Relaxed point defects in NbO2F (Cc)

Each is one defect in a periodic cell, named by the atoms that it adds and removes. Nearby atoms may have rearranged, and its site needn't be the most stable one. Unless it was free, the lattice is the bulk crystal's, which may come from another functional.

One O vacancy (F16Nb16O31), relaxed in r2SCAN:
63
Lattice="-9.3986 -5.547 0.013 18.7972 0 -0.0261 2.8697 5.547 9.0977" pbc="T T T"
Nb -0.041 -4.302 0.006
Nb 4.682 -1.591 0.005
Nb 14.041 -1.584 0.012
F -0.958 -2.787 1.14
F 8.504 -2.832 1.085
F 3.53 -0.06 1.085
F 13.111 -0.087 1.144
O 1.546 -3.891 1.216
O -5.436 -2.919 1.243
O 6.206 -1.066 1.24
O 15.673 -1.112 1.172
O 4.099 -2.834 1.277
O 8.801 -0.051 1.257
O -0.47 0.045 1.345
Nb 3.022 -4.003 2.291
Nb -1.635 -1.172 2.299
Nb 7.731 -1.17 2.296
Nb 3.283 1.415 2.482
F 1.994 0.033 3.267
F -2.673 -2.668 3.401
F 6.756 -2.68 3.401
F 11.487 0.014 3.39
O -7.03 -2.829 3.477
O -0.127 -1.705 3.546
O 9.286 -1.673 3.479
O -2.211 0.103 3.539
O 4.674 1.083 3.504
O 14.007 1.102 3.476
O 2.455 -2.728 3.565
O 7.223 0.138 3.569
Nb 10.791 -1.586 4.541
Nb 15.492 1.245 4.539
Nb 1.393 -1.593 4.6
Nb 6.287 1.302 4.682
F 9.767 -0.057 5.613
O 2.999 -1.065 5.715
F 0.441 -0.067 5.694
O 17.069 1.693 5.746
F 5.101 2.734 5.651
F 14.518 2.729 5.676
O 12.373 -1.107 5.763
O -3.852 -0.05 5.836
O 5.595 -0.007 5.825
O 7.706 1.844 5.778
O 0.842 2.712 5.834
O 10.313 2.667 5.896
Nb 4.49 -1.169 6.82
Nb -0.247 1.552 6.845
Nb -4.916 -1.182 6.861
Nb 9.192 1.526 6.861
F 8.135 0.048 7.911
F -1.19 0.037 7.968
O 10.698 0.782 7.983
O 1.343 1.114 8.041
F 12.889 2.832 8.035
F 3.508 2.888 7.994
O 6.087 3.836 7.98
O 15.437 3.885 8.002
O 3.914 0.093 8.075
O -0.808 2.817 8.132
O -5.4 0.158 8.177
O 8.7 2.774 8.166
Nb 12.091 1.193 8.984
